Relaxed point defects in Ta2O5 (Pbam)

Each is one defect in a periodic cell, named by the atoms that it adds and removes. Nearby atoms may have rearranged, and its site needn't be the most stable one. Unless it was free, the lattice is the bulk crystal's, which may come from another functional.

One interstitial He atom (HeO20Ta8), relaxed in r2SCAN with the lattice free:
29
Lattice="-6.2092 0.0411 -3.797 12.4184 -0.0822 0 6.2581 -7.3825 7.594" pbc="T T T"
O 0.083 -0.029 -3.673
O -1.852 -1.179 -1.897
O 4.404 -1.121 -1.897
O 5.576 -2.646 -0.068
O 0.083 -0.029 -0.121
Ta 1.43 -2.784 -0.019
Ta 7.639 -2.825 0.022
O 8.678 -1.067 0.013
O 2.469 -1.026 -0.01
Ta 4.548 -0.891 0.013
Ta 10.757 -0.932 -0.01
O 9.32 -3.738 0.147
O -0.633 -2.605 0.071
O 11.274 -4.879 1.9
O 4.838 -4.548 1.9
O 1.361 -2.598 1.9
O 7.408 -2.504 1.9
O 6.912 -4.755 3.718
O 9.32 -3.738 3.653
Ta 8.014 -6.489 3.814
Ta 1.805 -6.448 3.783
O 10.127 -6.37 3.829
O 3.918 -6.329 3.768
Ta 11.052 -4.56 3.779
Ta 4.843 -4.519 3.818
O 13.121 -4.796 3.879
He 12.045 -6.559 5.697
O 14.411 -6.334 5.697
O 8.2 -6.133 5.697
